Relaxed structures from a DFT study of Ge on Rh's site at the 1/2⟨110⟩ 60° dislocation in Rh (Fm-3m)

They can include metastable forms and reference structures, such as a clean host or a free molecule. Learned potentials proposed many of the starting structures, and made any amorphous part.

The defect in the dipole's cell (GeRh629), relaxed in PBEsol with the first 420 atoms held:
630
Lattice="40.6923 0 -0.6684 1.2043 26.2167 0.6924 0 0 8.0214" pbc="T T T"
Rh 19.523 1.009 -0.283
Rh 24.29 0.858 -0.246
Rh 25.884 3.016 -0.175
Rh 21.156 3.115 -0.21
Rh 22.783 5.244 -0.15
Rh 38.204 7.618 -0.202
Rh 30.61 3.037 -0.112
Rh 35.337 3.162 -0.056
Rh 27.461 5.187 -0.125
Rh 32.133 5.243 -0.098
Rh 36.815 5.379 -0.078
Rh 24.398 7.395 -0.107
Rh 29.011 7.377 -0.102
Rh 19.806 7.525 -0.113
Rh 33.62 7.463 -0.122
Rh 25.966 9.565 -0.075
Rh 21.406 9.667 -0.066
Rh 40.088 3.338 0.003
Rh 22.964 11.813 -0.026
Rh 23.121 18.385 0.141
Rh 2.021 7.829 0.24
Rh 22.22 22.829 0.285
Rh 23.88 24.935 0.37
Rh 0.868 5.543 0.703
Rh 2.701 1.299 0.774
Rh 7.524 1.367 0.937
Rh 4.237 3.482 0.891
Rh 17.13 1.117 1.041
Rh 12.33 1.321 1.006
Rh 9.119 3.534 1.036
Rh 40.47 7.722 1.049
Rh 21.91 0.917 1.071
Rh 23.523 3.05 1.142
Rh 18.78 3.206 1.115
Rh 13.991 3.427 1.091
Rh 5.761 5.64 1.101
Rh 28.246 3.013 1.191
Rh 25.124 5.201 1.198
Rh 29.797 5.202 1.227
Rh 20.435 5.313 1.179
Rh 34.471 5.305 1.249
Rh 15.682 5.508 1.171
Rh 10.679 5.668 1.161
Rh 22.096 7.448 1.227
Rh 26.704 7.371 1.234
Rh 31.317 7.41 1.23
Rh 35.918 7.533 1.186
Rh 17.535 7.624 1.223
Rh 13.092 7.872 1.235
Rh 32.972 3.09 1.255
Rh 37.709 3.246 1.306
Rh 39.172 5.462 1.281
Rh 8.712 7.89 1.279
Rh 23.683 9.601 1.267
Rh 19.139 9.757 1.275
Rh 14.644 9.988 1.295
Rh 10.167 10.113 1.344
Rh 25.233 11.763 1.299
Rh 20.701 11.896 1.32
Rh 16.198 12.118 1.341
Rh 4.257 7.856 1.431
Rh 5.706 10.07 1.444
Rh 7.198 12.293 1.428
Rh 11.697 12.292 1.371
Rh 22.263 14.033 1.359
Rh 17.765 14.255 1.383
Rh 13.247 14.443 1.402
Rh 8.709 14.504 1.432
Rh 19.325 16.389 1.43
Rh 14.805 16.59 1.442
Rh 2.382 25.305 1.436
Rh 2.685 12.212 1.54
Rh 4.172 14.444 1.496
Rh 5.676 16.668 1.478
Rh 10.244 16.691 1.451
Rh 20.916 18.511 1.486
Rh 16.405 18.732 1.489
Rh 7.199 18.879 1.478
Rh 11.812 18.861 1.483
Rh 22.987 20.644 1.546
Rh 18.137 20.854 1.539
Rh 4.077 21.012 1.474
Rh 13.427 21.012 1.526
Rh 8.749 21.069 1.501
Rh 5.6 23.218 1.488
Rh 7.151 25.407 1.544
Rh 1.209 9.975 1.613
Rh 19.818 22.943 1.608
Rh 15.054 23.141 1.586
Rh 10.326 23.24 1.551
Rh 11.919 25.398 1.622
Rh 21.478 25.03 1.687
Rh 16.687 25.248 1.658
Rh 0.304 1.219 2.051
Rh 1.797 3.434 2.077
Rh 5.11 1.342 2.204
Rh 9.931 1.367 2.315
Rh 6.673 3.512 2.323
Rh 3.327 5.594 2.303
Rh 24.29 0.858 2.428
Rh 19.523 1.009 2.391
Rh 14.732 1.227 2.363
Rh 16.392 3.313 2.441
Rh 11.568 3.517 2.406
Rh 25.884 3.016 2.499
Rh 21.156 3.115 2.464
Rh 22.783 5.244 2.524
Rh 27.461 5.187 2.549
Rh 18.073 5.403 2.511
Rh 13.223 5.612 2.504
Rh 8.193 5.663 2.482
Rh 38.204 7.618 2.472
Rh 30.61 3.037 2.562
Rh 35.337 3.162 2.617
Rh 32.133 5.243 2.576
Rh 36.815 5.379 2.596
Rh 24.398 7.395 2.567
Rh 29.011 7.377 2.572
Rh 19.806 7.525 2.561
Rh 33.62 7.463 2.552
Rh 15.296 7.746 2.563
Rh 10.905 7.923 2.589
Rh 25.966 9.565 2.599
Rh 21.406 9.667 2.608
Rh 16.886 9.868 2.619
Rh 22.964 11.813 2.648
Rh 40.088 3.338 2.677
Rh 6.492 7.859 2.666
Rh 7.936 10.096 2.723
Rh 12.404 10.082 2.652
Rh 18.446 12.002 2.666
Rh 13.949 12.223 2.691
Rh 9.446 12.31 2.731
Rh 20.013 14.139 2.709
Rh 15.511 14.36 2.73
Rh 4.946 12.263 2.812
Rh 6.442 14.485 2.795
Rh 10.978 14.492 2.751
Rh 21.568 16.268 2.755
Rh 17.072 16.499 2.775
Rh 7.96 16.694 2.798
Rh 12.528 16.655 2.783
Rh 23.121 18.385 2.815
Rh 18.676 18.633 2.826
Rh 4.893 18.845 2.82
Rh 14.114 18.809 2.823
Rh 9.506 18.885 2.816
Rh 6.413 21.054 2.822
Rh 3.238 23.165 2.794
Rh 4.764 25.371 2.82
Rh 2.021 7.829 2.913
Rh 3.464 10.04 2.855
Rh 20.527 20.749 2.879
Rh 15.775 20.943 2.871
Rh 11.086 21.055 2.852
Rh 17.43 23.051 2.935
Rh 7.963 23.243 2.859
Rh 12.687 23.206 2.908
Rh 9.538 25.418 2.928
Rh 22.22 22.829 2.959
Rh 23.88 24.935 3.044
Rh 19.08 25.14 3.009
Rh 14.3 25.339 2.979
Rh 2.701 1.299 3.447
Rh 0.868 5.543 3.376
Rh 7.524 1.367 3.611
Rh 4.237 3.482 3.565
Rh 21.91 0.917 3.744
Rh 17.13 1.117 3.714
Rh 12.33 1.321 3.679
Rh 9.119 3.534 3.71
Rh 40.47 7.722 3.722
Rh 23.523 3.05 3.816
Rh 18.78 3.206 3.788
Rh 13.991 3.427 3.765
Rh 15.682 5.508 3.845
Rh 5.761 5.64 3.775
Rh 10.679 5.668 3.835
Rh 28.247 3.013 3.864
Rh 32.972 3.09 3.929
Rh 25.124 5.201 3.871
Rh 29.797 5.202 3.901
Rh 20.435 5.313 3.852
Rh 34.471 5.305 3.923
Rh 22.096 7.448 3.901
Rh 26.704 7.371 3.908
Rh 31.317 7.41 3.904
Rh 35.918 7.533 3.86
Rh 17.535 7.624 3.897
Rh 13.092 7.872 3.909
Rh 23.683 9.601 3.941
Rh 19.139 9.757 3.949
Rh 37.709 3.246 3.98
Rh 39.172 5.462 3.955
Rh 8.712 7.89 3.953
Rh 14.644 9.988 3.969
Rh 10.167 10.113 4.018
Rh 25.233 11.763 3.972
Rh 20.7 11.896 3.994
Rh 16.198 12.118 4.015
Rh 11.697 12.292 4.044
Rh 22.263 14.033 4.033
Rh 4.257 7.856 4.105
Rh 5.706 10.07 4.117
Rh 7.198 12.293 4.102
Rh 17.765 14.255 4.057
Rh 13.247 14.443 4.076
Rh 8.709 14.504 4.106
Rh 19.325 16.389 4.104
Rh 14.805 16.59 4.116
Rh 10.244 16.691 4.125
Rh 4.077 21.012 4.148
Rh 2.382 25.305 4.11
Rh 2.685 12.212 4.213
Rh 4.172 14.444 4.17
Rh 5.676 16.668 4.152
Rh 20.916 18.511 4.16
Rh 16.405 18.732 4.162
Rh 7.199 18.879 4.152
Rh 11.812 18.861 4.156
Rh 22.987 20.644 4.22
Rh 18.137 20.854 4.213
Rh 13.427 21.012 4.2
Rh 8.749 21.069 4.175
Rh 5.6 23.218 4.161
Rh 10.326 23.24 4.225
Rh 7.151 25.407 4.217
Rh 1.209 9.975 4.286
Rh 19.818 22.943 4.282
Rh 15.054 23.141 4.26
Rh 16.687 25.248 4.332
Rh 11.919 25.398 4.295
Rh 21.478 25.03 4.36
Rh 0.304 1.219 4.725
Rh 1.797 3.434 4.751
Rh 5.11 1.342 4.877
Rh 14.732 1.227 5.036
Rh 9.931 1.367 4.989
Rh 6.672 3.512 4.996
Rh 3.327 5.594 4.977
Rh 24.29 0.858 5.102
Rh 19.523 1.009 5.065
Rh 21.156 3.115 5.138
Rh 16.392 3.313 5.115
Rh 11.568 3.517 5.079
Rh 38.204 7.618 5.146
Rh 25.884 3.016 5.173
Rh 30.61 3.037 5.236
Rh 22.783 5.244 5.198
Rh 27.461 5.187 5.223
Rh 32.133 5.243 5.25
Rh 18.073 5.403 5.184
Rh 13.223 5.612 5.177
Rh 8.193 5.663 5.156
Rh 24.398 7.395 5.241
Rh 29.011 7.377 5.246
Rh 19.806 7.525 5.234
Rh 33.62 7.463 5.226
Rh 15.296 7.746 5.237
Rh 35.337 3.162 5.291
Rh 40.088 3.338 5.35
Rh 36.815 5.379 5.27
Rh 6.492 7.859 5.34
Rh 10.905 7.923 5.263
Rh 25.966 9.565 5.272
Rh 21.406 9.667 5.282
Rh 16.886 9.868 5.293
Rh 12.404 10.082 5.325
Rh 22.964 11.813 5.321
Rh 18.446 12.002 5.34
Rh 7.936 10.096 5.397
Rh 13.949 12.223 5.365
Rh 9.446 12.31 5.404
Rh 20.013 14.139 5.382
Rh 15.511 14.36 5.403
Rh 10.978 14.492 5.425
Rh 21.568 16.268 5.429
Rh 17.072 16.499 5.448
Rh 3.464 10.04 5.529
Rh 4.946 12.263 5.486
Rh 6.442 14.485 5.469
Rh 7.96 16.694 5.472
Rh 12.528 16.655 5.456
Rh 23.121 18.385 5.488
Rh 18.676 18.633 5.5
Rh 4.893 18.845 5.494
Rh 14.114 18.809 5.497
Rh 9.506 18.885 5.49
Rh 15.775 20.943 5.544
Rh 6.413 21.054 5.496
Rh 11.086 21.055 5.526
Rh 3.238 23.165 5.468
Rh 7.963 23.243 5.533
Rh 4.764 25.371 5.494
Rh 2.021 7.829 5.587
Rh 20.527 20.749 5.552
Rh 22.22 22.829 5.633
Rh 17.43 23.051 5.608
Rh 12.687 23.206 5.582
Rh 9.538 25.418 5.602
Rh 23.88 24.935 5.718
Rh 19.08 25.14 5.682
Rh 14.3 25.339 5.653
Rh 0.868 5.543 6.05
Rh 2.701 1.299 6.121
Rh 4.237 3.482 6.239
Rh 7.524 1.367 6.284
Rh 21.91 0.917 6.418
Rh 17.13 1.117 6.388
Rh 12.33 1.321 6.353
Rh 13.991 3.427 6.438
Rh 9.119 3.534 6.383
Rh 5.761 5.64 6.449
Rh 40.47 7.722 6.396
Rh 23.523 3.05 6.489
Rh 28.247 3.013 6.538
Rh 18.78 3.206 6.462
Rh 25.124 5.201 6.545
Rh 20.435 5.313 6.526
Rh 15.682 5.508 6.518
Rh 10.679 5.668 6.509
Rh 35.918 7.533 6.533
Rh 32.972 3.09 6.603
Rh 29.797 5.202 6.575
Rh 34.471 5.305 6.596
Rh 39.172 5.462 6.629
Rh 22.096 7.448 6.574
Rh 26.704 7.371 6.581
Rh 31.317 7.41 6.577
Rh 17.535 7.624 6.571
Rh 8.712 7.89 6.627
Rh 13.092 7.872 6.583
Rh 23.683 9.601 6.614
Rh 19.139 9.757 6.622
Rh 14.644 9.988 6.643
Rh 25.233 11.763 6.646
Rh 37.709 3.246 6.654
Rh 10.167 10.113 6.691
Rh 20.701 11.896 6.667
Rh 16.198 12.118 6.689
Rh 11.697 12.292 6.718
Rh 22.263 14.033 6.706
Rh 17.765 14.255 6.731
Rh 4.257 7.856 6.778
Rh 5.706 10.071 6.791
Rh 7.198 12.293 6.775
Rh 4.172 14.444 6.843
Rh 13.247 14.443 6.75
Rh 8.709 14.504 6.78
Rh 19.325 16.389 6.778
Rh 14.805 16.59 6.79
Rh 5.676 16.668 6.826
Rh 10.244 16.691 6.799
Rh 20.916 18.511 6.834
Rh 16.405 18.732 6.836
Rh 7.199 18.879 6.826
Rh 11.812 18.861 6.83
Rh 4.077 21.012 6.821
Rh 8.749 21.069 6.848
Rh 5.6 23.218 6.835
Rh 2.382 25.305 6.784
Rh 2.685 12.212 6.887
Rh 22.987 20.644 6.893
Rh 18.137 20.854 6.886
Rh 13.427 21.012 6.874
Rh 15.054 23.141 6.934
Rh 10.326 23.24 6.898
Rh 7.151 25.407 6.891
Rh 1.209 9.975 6.96
Rh 19.818 22.943 6.956
Rh 21.478 25.03 7.035
Rh 16.687 25.248 7.006
Rh 11.919 25.398 6.969
Rh 0.304 1.219 7.398
Rh 1.797 3.434 7.424
Rh 5.11 1.342 7.551
Rh 14.732 1.227 7.71
Rh 9.931 1.367 7.662
Rh 6.672 3.512 7.67
Rh 3.327 5.594 7.651
Rh 16.392 3.313 7.788
Rh 11.568 3.517 7.753
Rh 8.193 5.663 7.829
Rh 18.073 5.403 7.858
Rh 13.223 5.612 7.851
Rh 15.296 7.746 7.911
Rh 10.905 7.924 7.936
Rh 6.492 7.859 8.014
Rh 16.886 9.868 7.967
Rh 12.404 10.082 7.999
Rh 18.446 12.002 8.014
Rh 13.949 12.223 8.038
Rh 7.936 10.096 8.07
Rh 9.446 12.31 8.078
Rh 20.013 14.139 8.057
Rh 15.511 14.36 8.078
Rh 6.442 14.485 8.143
Rh 10.978 14.492 8.1
Rh 21.568 16.268 8.102
Rh 17.072 16.499 8.123
Rh 7.96 16.694 8.146
Rh 12.528 16.655 8.131
Rh 3.238 23.165 8.142
Rh 3.464 10.04 8.202
Rh 4.946 12.263 8.16
Rh 18.676 18.633 8.174
Rh 4.893 18.845 8.168
Rh 14.114 18.809 8.171
Rh 9.506 18.885 8.164
Rh 20.527 20.749 8.227
Rh 15.775 20.943 8.219
Rh 6.413 21.054 8.171
Rh 11.086 21.055 8.2
Rh 7.963 23.243 8.207
Rh 4.764 25.371 8.168
Rh 17.43 23.051 8.283
Rh 12.687 23.206 8.256
Rh 14.3 25.339 8.327
Rh 9.538 25.418 8.276
Rh 19.08 25.14 8.357
Rh 39.64 9.877 -0.3
Rh 29.057 0.851 -0.174
Rh 35.098 9.698 -0.168
Rh 36.581 11.943 -0.23
Rh 33.529 14.043 -0.151
Rh 33.827 0.947 -0.064
Rh 30.534 9.588 -0.099
Rh 27.503 11.754 -0.053
Rh 32.04 11.811 -0.114
Rh 38.596 1.12 0.005
Rh 24.515 13.965 0.008
Rh 29.018 13.968 -0.043
Rh 26.047 16.143 0.041
Rh 30.518 16.199 -0.045
Rh 32.005 18.437 0.028
Rh 27.501 18.365 0.111
Rh 25.526 20.588 0.219
Rh 30.433 20.623 0.274
Rh 27.086 22.723 0.341
Rh 28.681 24.892 0.435
Rh 31.962 22.783 0.463
Rh 33.506 24.951 0.594
Rh 35.329 20.666 0.663
Rh 36.808 22.909 0.699
Rh 38.291 25.122 0.697
Rh 40.086 20.876 0.779
Rh 41.564 23.092 0.762
Rh 40.326 14.305 0.94
Rh 38.705 18.637 0.903
Rh 38.846 12.042 1.031
Rh 37.27 16.371 1.002
Rh 26.671 0.84 1.119
Rh 37.374 9.778 1.111
Rh 35.796 14.111 1.099
Rh 31.445 0.884 1.224
Rh 32.818 9.634 1.21
Rh 34.31 11.871 1.174
Rh 31.267 13.99 1.249
Rh 32.756 16.216 1.223
Ge 34.19 18.441 1.164
Rh 36.208 1.03 1.309
Rh 28.251 9.563 1.253
Rh 29.772 11.777 1.26
Rh 26.768 13.946 1.325
Rh 28.28 16.163 1.34
Rh 23.809 16.174 1.402
Rh 29.726 18.4 1.407
Rh 1.113 16.556 1.545
Rh 25.309 18.331 1.468
Rh 2.59 18.792 1.495
Rh 28.01 20.593 1.575
Rh 24.639 22.739 1.645
Rh 32.84 20.633 1.702
Rh 29.529 22.75 1.722
Rh 26.276 24.89 1.734
Rh 31.095 24.917 1.834
Rh 34.397 22.8 1.955
Rh 35.898 25.027 1.993
Rh 37.727 20.789 2.092
Rh 39.192 23.006 2.07
Rh 40.689 25.221 2.067
Rh 40.989 18.722 2.19
Rh 41.112 12.136 2.286
Rh 39.531 16.475 2.268
Rh 36.388 18.539 2.267
Rh 39.64 9.876 2.374
Rh 36.581 11.943 2.443
Rh 38.059 14.21 2.352
Rh 35.009 16.251 2.446
Rh 29.056 0.851 2.5
Rh 35.098 9.697 2.505
Rh 33.529 14.041 2.522
Rh 33.826 0.947 2.609
Rh 30.534 9.586 2.574
Rh 27.502 11.752 2.621
Rh 32.038 11.807 2.562
Rh 29.016 13.965 2.632
Rh 30.508 16.185 2.624
Rh 38.599 1.123 2.679
Rh 24.515 13.965 2.682
Rh 26.048 16.142 2.714
Rh 31.92 18.406 2.712
Rh 3.394 16.621 2.841
Rh 27.501 18.365 2.785
Rh 1.739 20.95 2.798
Rh 1.902 14.384 2.883
Rh 25.524 20.588 2.892
Rh 30.422 20.62 2.949
Rh 27.085 22.723 3.014
Rh 31.959 22.775 3.14
Rh 28.681 24.892 3.108
Rh 35.342 20.707 3.344
Rh 33.506 24.95 3.267
Rh 36.809 22.913 3.37
Rh 41.565 23.093 3.435
Rh 38.299 25.128 3.371
Rh 40.084 20.877 3.451
Rh 40.327 14.304 3.613
Rh 38.691 18.638 3.563
Rh 38.848 12.039 3.703
Rh 37.263 16.38 3.674
Rh 26.671 0.84 3.793
Rh 37.374 9.781 3.787
Rh 34.307 11.864 3.848
Rh 35.796 14.104 3.78
Rh 34.18 18.418 3.817
Rh 31.445 0.882 3.898
Rh 28.251 9.562 3.927
Rh 32.817 9.633 3.884
Rh 29.769 11.77 3.934
Rh 31.269 13.991 3.923
Rh 32.751 16.212 3.893
Rh 36.209 1.031 3.983
Rh 26.767 13.946 3.999
Rh 28.278 16.159 4.015
Rh 23.81 16.174 4.076
Rh 25.311 18.332 4.145
Rh 29.71 18.406 4.093
Rh 1.115 16.556 4.219
Rh 2.592 18.792 4.169
Rh 27.996 20.596 4.25
Rh 24.639 22.74 4.319
Rh 32.856 20.66 4.39
Rh 29.523 22.747 4.396
Rh 26.277 24.89 4.408
Rh 31.093 24.913 4.505
Rh 34.401 22.812 4.632
Rh 39.192 23.008 4.744
Rh 35.9 25.031 4.667
Rh 40.69 25.221 4.742
Rh 37.73 20.789 4.765
Rh 39.534 16.469 4.937
Rh 40.975 18.721 4.861
Rh 39.641 9.876 5.048
Rh 41.112 12.136 4.96
Rh 38.065 14.207 5.021
Rh 36.433 18.53 4.981
Rh 36.578 11.954 5.117
Rh 35.007 16.281 5.122
Rh 29.058 0.849 5.174
Rh 30.534 9.587 5.248
Rh 35.099 9.697 5.18
Rh 32.038 11.811 5.235
Rh 33.529 14.041 5.198
Rh 33.827 0.947 5.284
Rh 27.503 11.752 5.295
Rh 29.018 13.966 5.305
Rh 30.513 16.193 5.3
Rh 31.962 18.416 5.345
Rh 38.598 1.123 5.353
Rh 24.516 13.965 5.356
Rh 26.048 16.143 5.39
Rh 3.394 16.62 5.515
Rh 27.511 18.364 5.464
Rh 1.738 20.95 5.471
Rh 1.902 14.384 5.557
Rh 25.522 20.589 5.567
Rh 30.431 20.618 5.622
Rh 27.083 22.724 5.689
Rh 31.955 22.78 5.81
Rh 28.681 24.892 5.783
Rh 33.504 24.954 5.941
Rh 35.344 20.712 6.002
Rh 36.812 22.913 6.047
Rh 38.299 25.128 6.044
Rh 40.09 20.878 6.126
Rh 41.565 23.092 6.109
Rh 38.709 18.636 6.237
Rh 40.327 14.305 6.288
Rh 37.272 16.365 6.338
Rh 38.847 12.041 6.377
Rh 35.798 14.107 6.444
Rh 26.671 0.84 6.467
Rh 37.374 9.78 6.457
Rh 34.309 11.867 6.522
Rh 34.206 18.429 6.521
Rh 31.446 0.884 6.573
Rh 28.251 9.563 6.601
Rh 32.817 9.634 6.558
Rh 29.77 11.772 6.607
Rh 31.27 13.998 6.598
Rh 32.758 16.225 6.568
Rh 36.209 1.031 6.657
Rh 26.768 13.947 6.673
Rh 23.809 16.174 6.749
Rh 28.281 16.161 6.69
Rh 25.308 18.332 6.816
Rh 29.732 18.404 6.766
Rh 2.587 18.791 6.84
Rh 1.114 16.555 6.892
Rh 28.007 20.596 6.923
Rh 32.86 20.674 7.049
Rh 24.639 22.739 6.993
Rh 29.528 22.749 7.07
Rh 26.276 24.89 7.082
Rh 31.093 24.918 7.181
Rh 34.407 22.812 7.312
Rh 35.899 25.029 7.34
Rh 37.729 20.79 7.442
Rh 39.194 23.008 7.417
Rh 40.69 25.222 7.415
Rh 40.988 18.722 7.538
Rh 41.112 12.136 7.634
Rh 39.532 16.474 7.613
Rh 36.486 18.511 7.626
Rh 38.061 14.208 7.698
Rh 35.016 16.276 7.795
Rh 1.74 20.951 8.146
Rh 1.902 14.384 8.231
Rh 3.393 16.621 8.189
